Relaxed structures from a DFT study of cyclo[C(CH2CH3)(SiH)CHCHCHCH] adsorbed on Ni/Si-terminated NiSi(010) (axes b < a < c)

They can include metastable forms and reference structures, such as a clean host or a free molecule. Learned potentials proposed many of the starting structures, and made any amorphous part.

A slab (C7H10Ni40Si41), relaxed in rev-vdW-DF2 with the first 32 atoms held:
98
Lattice="11.2008 0 0 -5.6004 10.3126 0 0 0 25" pbc="T T F"
Ni 1.742 0.04 6
Ni 7.342 0.04 6
Si -0.473 0.931 6
Si 5.128 0.931 6
Ni 1.058 2.618 6
Ni 6.659 2.618 6
Si 3.273 3.509 6
Si 8.873 3.509 6
Ni 1.742 5.196 6
Ni 7.343 5.196 6
Si -0.473 6.087 6
Si 5.128 6.087 6
Ni 1.058 7.774 6
Ni 6.659 7.774 6
Si -2.328 8.666 6
Si 3.273 8.666 6
Si 2.328 1.647 7.682
Si 7.928 1.647 7.682
Ni -1.058 2.538 7.682
Ni 4.542 2.538 7.682
Si 0.473 4.225 7.682
Si 6.073 4.225 7.682
Ni -1.742 5.117 7.682
Ni 3.858 5.117 7.682
Si -3.273 6.803 7.682
Si 2.328 6.803 7.682
Ni -1.058 7.695 7.682
Ni 4.542 7.695 7.682
Si 0.473 9.382 7.682
Si 6.073 9.382 7.682
Ni -1.742 10.273 7.682
Ni 3.858 10.273 7.682
Ni 1.762 0.041 9.34
Si -0.437 0.944 9.309
Si 8.82 3.527 9.317
Ni 1.78 5.195 9.35
Si -0.432 6.108 9.316
Si 3.245 8.654 9.348
Ni 7.32 0.062 9.403
Si 5.126 0.945 9.358
Ni 1.073 2.64 9.359
Ni 6.624 2.641 9.35
Si 3.291 3.488 9.364
Ni 7.32 5.211 9.398
Si 5.134 6.069 9.351
Ni 1.07 7.786 9.368
Ni 6.657 7.778 9.35
Si -2.304 8.678 9.363
Ni -1.102 2.562 10.909
Ni 3.841 10.31 10.914
Si 2.323 1.618 11.011
Si 0.471 4.258 11.008
Ni 3.911 5.055 11.023
Ni -1.692 5.151 10.955
Si -3.219 6.84 11.004
Ni 4.53 7.654 11.011
Si 5.999 9.385 10.969
Si 7.913 1.752 11.067
Ni 4.511 2.523 11.11
Si 6.074 4.165 11.129
Si 2.354 6.722 11.066
Ni -1.041 7.684 11.055
Si 0.462 9.353 11.08
Ni -1.709 10.287 11.052
Ni 0.886 2.595 12.444
Ni 1.665 0.056 12.508
Ni 7.406 0.094 12.477
Ni 7.43 5.284 12.502
Ni 6.683 7.869 12.51
Si 10.699 0.844 12.64
Si 8.939 3.567 12.629
Ni 1.125 7.773 12.591
Si -2.413 8.69 12.646
Si 3.253 8.682 12.608
Si 5.276 0.946 12.691
Ni 1.832 5.111 12.701
Si -0.319 6.007 12.66
Si 5.287 6.132 12.672
Ni 6.781 2.749 12.836
Si 3.026 3.174 12.814
Si 3.652 5.417 14.168
C 4.772 1.414 14.492
C 3.72 2.543 14.493
C 6.073 2.138 14.781
C 5.871 3.505 14.88
H 6.98 1.615 15.093
H 2.824 2.26 15.066
C 4.398 3.824 15.067
H 4.552 0.57 15.164
H 6.642 4.204 15.211
H 3.341 6.429 15.237
C 4.181 3.971 16.604
H 2.208 4.932 16.583
H 2.152 3.171 16.807
H 4.742 4.858 16.95
H 4.648 3.097 17.096
C 2.723 4.08 17.05
H 2.672 4.217 18.14

A slab (C7H10Ni40Si41), relaxed in rev-vdW-DF2 with the first 32 atoms held:
98
Lattice="11.2008 0 0 -5.6004 10.3126 0 0 0 25" pbc="T T F"
Ni 1.742 0.04 6
Ni 7.342 0.04 6
Si -0.473 0.931 6
Si 5.128 0.931 6
Ni 1.058 2.618 6
Ni 6.659 2.618 6
Si 3.273 3.509 6
Si 8.873 3.509 6
Ni 1.742 5.196 6
Ni 7.343 5.196 6
Si -0.473 6.087 6
Si 5.128 6.087 6
Ni 1.058 7.774 6
Ni 6.659 7.774 6
Si -2.328 8.666 6
Si 3.273 8.666 6
Si 2.328 1.647 7.682
Si 7.928 1.647 7.682
Ni -1.058 2.538 7.682
Ni 4.542 2.538 7.682
Si 0.473 4.225 7.682
Si 6.073 4.225 7.682
Ni -1.742 5.117 7.682
Ni 3.858 5.117 7.682
Si -3.273 6.803 7.682
Si 2.328 6.803 7.682
Ni -1.058 7.695 7.682
Ni 4.542 7.695 7.682
Si 0.473 9.382 7.682
Si 6.073 9.382 7.682
Ni -1.742 10.273 7.682
Ni 3.858 10.273 7.682
Si 5.16 0.922 9.343
Ni 1.04 2.623 9.338
Si 3.238 3.519 9.31
Si 5.185 6.107 9.314
Ni 1.021 7.777 9.35
Si 3.236 8.685 9.316
Ni 1.747 0.036 9.351
Ni 7.333 0.048 9.369
Si -0.492 0.945 9.362
Ni 6.683 2.647 9.401
Si 8.879 3.524 9.36
Ni 1.728 5.214 9.359
Ni 7.38 5.217 9.35
Si -0.491 6.07 9.366
Ni 6.688 7.792 9.4
Si -2.325 8.644 9.357
Ni 4.557 2.569 10.919
Ni 3.899 5.143 10.9
Si 2.395 1.655 10.969
Ni -1.09 2.552 11.05
Si 0.478 4.195 11.011
Si 2.328 6.835 11.002
Ni -1.109 7.632 11.036
Ni 4.493 7.725 10.958
Si 6.014 9.42 11.004
Ni -1.728 10.245 11.004
Ni 3.84 10.264 11.049
Si 7.938 1.621 11.077
Si 6.083 4.326 11.062
Ni -1.705 5.102 11.116
Si -3.268 6.743 11.136
Si 0.448 9.3 11.064
Ni 1.913 5.172 12.443
Ni 1.708 0.14 12.509
Ni 1.134 2.636 12.513
Ni 6.594 2.673 12.476
Ni 6.578 7.864 12.501
Ni 7.282 0.036 12.585
Si 5.157 0.942 12.604
Si -0.396 0.956 12.647
Si 3.301 3.425 12.641
Si 5.064 6.142 12.618
Si 8.727 3.519 12.69
Ni 0.968 7.677 12.69
Si 3.118 8.58 12.664
Si -2.482 8.74 12.673
Ni 7.214 5.313 12.833
Si -0.224 5.741 12.835
Si -0.863 7.97 14.15
C -1.98 3.976 14.498
C -0.946 5.123 14.507
C 7.904 4.678 14.769
C -3.128 6.054 14.831
C -1.665 6.402 15.04
H 7.009 4.139 15.087
H -0.066 4.877 15.124
H 7.283 6.735 15.148
H 9.448 3.132 15.165
H -0.411 8.911 15.231
C -1.43 6.549 16.574
H -0.355 6.748 16.732
H -2.136 8.609 16.789
H -1.638 5.566 17.036
H -3.334 7.382 17.259
C -2.262 7.626 17.268
H -1.957 7.729 18.319

A slab (C7H10Ni40Si41), relaxed in rev-vdW-DF2 with the first 32 atoms held:
98
Lattice="11.2008 0 0 -5.6004 10.3126 0 0 0 25" pbc="T T F"
Ni 1.742 0.04 6
Ni 7.342 0.04 6
Si -0.473 0.931 6
Si 5.128 0.931 6
Ni 1.058 2.618 6
Ni 6.659 2.618 6
Si 3.273 3.509 6
Si 8.873 3.509 6
Ni 1.742 5.196 6
Ni 7.343 5.196 6
Si -0.473 6.087 6
Si 5.128 6.087 6
Ni 1.058 7.774 6
Ni 6.659 7.774 6
Si -2.328 8.666 6
Si 3.273 8.666 6
Si 2.328 1.647 7.682
Si 7.928 1.647 7.682
Ni -1.058 2.538 7.682
Ni 4.542 2.538 7.682
Si 0.473 4.225 7.682
Si 6.073 4.225 7.682
Ni -1.742 5.117 7.682
Ni 3.858 5.117 7.682
Si -3.273 6.803 7.682
Si 2.328 6.803 7.682
Ni -1.058 7.695 7.682
Ni 4.542 7.695 7.682
Si 0.473 9.382 7.682
Si 6.073 9.382 7.682
Ni -1.742 10.273 7.682
Ni 3.858 10.273 7.682
Si -0.415 0.951 9.284
Ni 1.082 2.647 9.332
Si 8.847 3.538 9.32
Si 3.232 8.639 9.318
Ni 1.772 0.045 9.366
Ni 7.306 0.044 9.37
Si 5.109 0.943 9.373
Ni 6.627 2.631 9.357
Si 3.316 3.507 9.387
Ni 1.767 5.196 9.353
Ni 7.335 5.218 9.378
Si -0.467 6.119 9.354
Si 5.136 6.072 9.364
Ni 1.049 7.79 9.374
Ni 6.675 7.785 9.392
Si -2.313 8.667 9.372
Ni 3.85 10.273 10.829
Ni -1.069 2.548 10.928
Si 2.328 1.643 11.018
Si 7.971 1.687 10.968
Si 0.457 4.228 11.004
Ni -1.724 5.138 10.997
Si 2.381 6.773 11.02
Ni 4.542 7.681 10.992
Si 6.006 9.431 10.998
Si 6.07 4.174 11.066
Ni 3.903 5.082 11.094
Si -3.236 6.837 11.088
Ni -1.092 7.73 11.098
Si 0.455 9.392 11.087
Ni -1.728 10.277 11.084
Ni 4.513 2.49 11.164
Ni 7.494 0.1 12.477
Ni 0.93 2.591 12.522
Ni 1.741 5.2 12.544
Ni 1.139 7.794 12.537
Ni 6.635 7.891 12.529
Ni 1.584 0.177 12.646
Si 10.564 0.865 12.634
Ni 6.753 2.621 12.581
Ni 7.385 5.205 12.55
Si -0.348 6.069 12.606
Si 5.278 6.1 12.648
Si 3.279 8.653 12.646
Si 8.885 3.468 12.665
Si 5.303 0.848 12.771
Si 3.144 3.459 12.761
Si -2.461 8.813 12.797
Si 2.34 1.739 14.275
C 4.756 0.129 14.49
H -0.665 8.222 14.473
C -1.444 9.004 14.457
H 5.72 0.076 15.04
H 4.844 3.69 14.979
H 6.177 2.509 15.059
C 3.772 0.952 15.351
H 1.438 2.295 15.352
C 5.376 2.998 15.649
C -2.353 8.974 15.635
H -2.815 8.056 16.002
C -2.584 10.21 16.115
C 4.437 1.98 16.287
H 5.875 3.604 16.419
H 2.345 0.147 16.939
H 3.649 2.51 16.85
H 5.001 1.391 17.035

A slab (C7H10Ni40Si41), relaxed in rev-vdW-DF2 with the first 32 atoms held:
98
Lattice="11.2008 0 0 -5.6004 10.3126 0 0 0 25" pbc="T T F"
Ni 1.742 0.04 6
Ni 7.342 0.04 6
Si -0.473 0.931 6
Si 5.128 0.931 6
Ni 1.058 2.618 6
Ni 6.659 2.618 6
Si 3.273 3.509 6
Si 8.873 3.509 6
Ni 1.742 5.196 6
Ni 7.343 5.196 6
Si -0.473 6.087 6
Si 5.128 6.087 6
Ni 1.058 7.774 6
Ni 6.659 7.774 6
Si -2.328 8.666 6
Si 3.273 8.666 6
Si 2.328 1.647 7.682
Si 7.928 1.647 7.682
Ni -1.058 2.538 7.682
Ni 4.542 2.538 7.682
Si 0.473 4.225 7.682
Si 6.073 4.225 7.682
Ni -1.742 5.117 7.682
Ni 3.858 5.117 7.682
Si -3.273 6.803 7.682
Si 2.328 6.803 7.682
Ni -1.058 7.695 7.682
Ni 4.542 7.695 7.682
Si 0.473 9.382 7.682
Si 6.073 9.382 7.682
Ni -1.742 10.273 7.682
Ni 3.858 10.273 7.682
Si 5.185 0.951 9.314
Ni 1.022 2.621 9.349
Si 3.236 3.529 9.316
Si -0.441 6.078 9.344
Ni 6.641 7.779 9.338
Si -2.362 8.675 9.31
Ni 1.729 0.058 9.359
Ni 7.38 0.061 9.351
Si -0.49 0.913 9.365
Ni 6.687 2.636 9.398
Si 8.875 3.488 9.356
Ni 1.732 5.205 9.37
Ni 7.347 5.193 9.35
Si 5.107 6.101 9.363
Ni 1.083 7.803 9.403
Si 3.278 8.68 9.36
Ni -1.043 7.725 10.918
Ni -1.7 10.3 10.901
Si 2.328 1.68 11.003
Ni -1.109 2.475 11.033
Ni 4.492 2.568 10.955
Si 6.014 4.263 11.002
Ni -1.729 5.086 11.005
Si -3.205 6.81 10.969
Ni 4.511 7.709 11.05
Si 6.08 9.351 11.011
Si 7.93 1.586 11.135
Si 0.448 4.141 11.065
Ni 3.839 5.107 11.051
Si 2.337 6.777 11.081
Si 0.484 9.484 11.065
Ni 3.896 10.26 11.116
Ni 1.917 0.016 12.444
Ni 6.573 2.708 12.501
Ni 7.311 5.293 12.508
Ni 0.991 7.83 12.477
Ni 6.736 7.792 12.514
Si 5.059 0.987 12.622
Ni 1.68 5.189 12.586
Si -0.444 6.097 12.602
Si 5.207 6.113 12.646
Si -2.297 8.58 12.642
Ni 0.968 2.522 12.695
Si 3.12 3.423 12.664
Si 8.714 3.572 12.671
Si 3.123 8.68 12.685
Ni 7.211 0.163 12.836
Si -0.22 0.581 12.835
Si -0.859 2.818 14.15
C 3.622 9.133 14.49
C 4.669 10.268 14.51
C 2.315 9.848 14.775
C 8.104 0.906 14.868
C 9.57 1.239 15.053
H 1.413 9.317 15.089
H 5.553 10.002 15.112
H 7.326 1.596 15.204
H -0.472 3.78 15.239
H 3.839 8.284 15.155
C 9.835 1.466 16.574
H -0.297 1.718 16.689
H 9.277 2.362 16.897
H 4.472 9.703 17.227
H 8.43 0.033 17.461
C 9.498 0.29 17.494
H 9.749 0.546 18.533

A slab (C7H10Ni40Si41), relaxed in rev-vdW-DF2 with the first 32 atoms held:
98
Lattice="11.2008 0 0 -5.6004 10.3126 0 0 0 25" pbc="T T F"
Ni 1.742 0.04 6
Ni 7.342 0.04 6
Si -0.473 0.931 6
Si 5.128 0.931 6
Ni 1.058 2.618 6
Ni 6.659 2.618 6
Si 3.273 3.509 6
Si 8.873 3.509 6
Ni 1.742 5.196 6
Ni 7.343 5.196 6
Si -0.473 6.087 6
Si 5.128 6.087 6
Ni 1.058 7.774 6
Ni 6.659 7.774 6
Si -2.328 8.666 6
Si 3.273 8.666 6
Si 2.328 1.647 7.682
Si 7.928 1.647 7.682
Ni -1.058 2.538 7.682
Ni 4.542 2.538 7.682
Si 0.473 4.225 7.682
Si 6.073 4.225 7.682
Ni -1.742 5.117 7.682
Ni 3.858 5.117 7.682
Si -3.273 6.803 7.682
Si 2.328 6.803 7.682
Ni -1.058 7.695 7.682
Ni 4.542 7.695 7.682
Si 0.473 9.382 7.682
Si 6.073 9.382 7.682
Ni -1.742 10.273 7.682
Ni 3.858 10.273 7.682
Si 5.142 0.951 9.336
Ni 1.046 2.622 9.344
Si 3.261 3.501 9.339
Si 8.837 3.514 9.323
Ni 1.759 5.201 9.337
Si -0.435 6.112 9.318
Si 5.128 6.108 9.348
Ni 6.65 7.794 9.346
Si -2.339 8.68 9.346
Ni 1.731 0.042 9.381
Ni 7.363 0.043 9.361
Si -0.472 0.907 9.368
Ni 6.651 2.633 9.354
Ni 7.32 5.222 9.39
Ni 1.089 7.797 9.407
Si 3.308 8.671 9.377
Ni -1.747 5.143 10.917
Si 7.945 1.63 11.032
Si 2.318 1.666 11.027
Ni -1.083 2.546 10.979
Ni 4.503 2.542 11.047
Si 0.428 4.242 10.993
Si 6.037 4.206 11.041
Ni 3.87 5.088 11.012
Si 2.384 6.764 11.018
Si -3.261 6.885 11.05
Ni -1.035 7.721 11.014
Si 0.453 9.427 11.03
Ni -1.725 10.31 10.999
Ni 4.524 7.659 11.117
Si 6.079 9.308 11.097
Ni 3.885 10.257 11.093
Ni 7.392 5.233 12.448
Ni 1.752 0.105 12.551
Ni 7.31 0.078 12.573
Si -0.393 0.97 12.634
Ni 6.674 2.646 12.564
Ni 1.026 2.689 12.557
Si 8.821 3.502 12.627
Ni 1.682 5.225 12.643
Si -0.49 6.046 12.616
Ni 1.114 7.772 12.552
Si -2.345 8.709 12.649
Si 5.173 0.929 12.705
Si 3.138 3.507 12.659
Si 5.234 6.041 12.675
Ni 6.732 7.822 12.784
Si 3.288 8.747 12.797
Si 1.974 6.616 14.351
C 4.126 8.473 14.542
C 4.908 6.196 14.557
C 5.637 8.454 14.615
C 6.097 7.141 14.715
H -4.994 9.328 14.926
C 3.718 7.049 15.049
H 5.018 5.228 15.064
H 7.06 6.836 15.129
H 3.699 9.261 15.187
H 1.025 6.784 15.506
C 3.645 7.039 16.596
H 2.442 5.224 16.826
H 2.859 7.749 16.907
H 4.187 4.959 17.022
H 4.598 7.44 16.989
C 3.371 5.67 17.216
H 3.263 5.754 18.307
